Relaxed surfaces of ClF5 (I4)

Miller indices refer to the conventional cell with roughly a = 5.9 Å, c = 4.8 Å. A slab's termination, or an adsorbate's site, needn't be the most stable one. Unless it was free, the lattice is the bulk crystal's, which may come from another functional.

A (110) slab (4 Cl and 20 F atoms), relaxed in r2SCAN:
24
Lattice="4.8773 0 0 2.3688 4.2634 0 0 0 29.1132" pbc="T T F"
F 6.457 4.005 6.876
F 1.234 0.792 7.525
F 3.137 2.93 8.096
Cl 4.841 0.047 8.343
F 6.056 3.366 9.125
F 0.837 0.159 9.784
F 3.102 1.532 10.942
F 5.039 2.704 11.666
Cl 3.682 2.068 12.432
F 4.501 0.679 12.487
F 2.442 1.234 13.209
F 4.379 2.407 13.926
F 6.638 3.736 15.187
F 1.358 0.596 15.904
F 3.212 2.79 16.626
Cl 2.395 4.181 16.681
F 6.058 3.304 17.448
F 0.777 0.164 18.171
F 3.078 1.477 19.329
F 4.986 2.736 19.989
Cl 3.599 2.186 20.77
F 4.416 0.813 21.017
F 2.332 1.438 21.588
F 4.233 2.696 22.237

A (101) slab (4 Cl and 20 F atoms), relaxed in r2SCAN with the first 12 atoms held:
24
Lattice="4.8773 0 0 1.2543 4.7133 0 0 0 27.1281" pbc="T T F"
F 4.447 3.419 10.572
F 2.411 2.467 10.696
F 4.37 1.331 11.413
Cl 3.629 2.789 11.813
F 3.004 4.337 12.036
F 4.964 3.202 12.753
F 1.939 1.49 14.375
F 4.779 0.539 14.499
F 3.116 4.116 15.216
Cl 1.12 0.861 15.616
F 5.373 2.409 15.838
F 2.455 1.273 16.556
F 0.852 0.646 6.759
F 4.953 4.395 6.865
F 2.035 3.273 7.599
Cl 0.03 0.012 7.985
F 4.27 1.56 8.21
F 1.358 0.432 8.945
F 3.472 3.332 18.296
F 5.527 4.248 18.255
F 5.397 2.122 18.984
Cl 4.674 3.573 19.439
F 2.822 0.41 19.74
F 1.129 3.908 20.434

A (100) slab (5 Cl and 25 F atoms), relaxed in r2SCAN:
30
Lattice="4.9467 0 0 0 5.9448 0 0 0 28.6455" pbc="T T F"
F 0.648 4.436 7.17
F 0.705 0.814 7.643
F 3.714 5.61 7.584
Cl 0.117 5.404 8.439
F 4.277 4.056 9.119
F 4.345 0.455 9.601
F 1.871 2.476 9.708
F 1.85 4.613 10.766
Cl 2.247 3.034 11.247
F 0.679 2.86 11.574
F 2.423 1.449 11.774
F 4.786 5.666 12.666
F 2.399 3.571 12.838
F 4.786 1.653 14.044
F 3.285 0 14.323
Cl 4.902 0 14.323
F 4.786 4.292 14.602
F 2.399 2.374 15.808
F 4.786 0.279 15.98
F 2.423 4.496 16.871
F 0.679 3.085 17.071
Cl 2.247 2.911 17.399
F 1.85 1.331 17.879
F 1.871 3.469 18.937
F 4.345 5.49 19.044
F 4.277 1.889 19.527
Cl 0.117 0.541 20.207
F 0.705 5.131 21.003
F 3.714 0.335 21.061
F 0.648 1.508 21.476
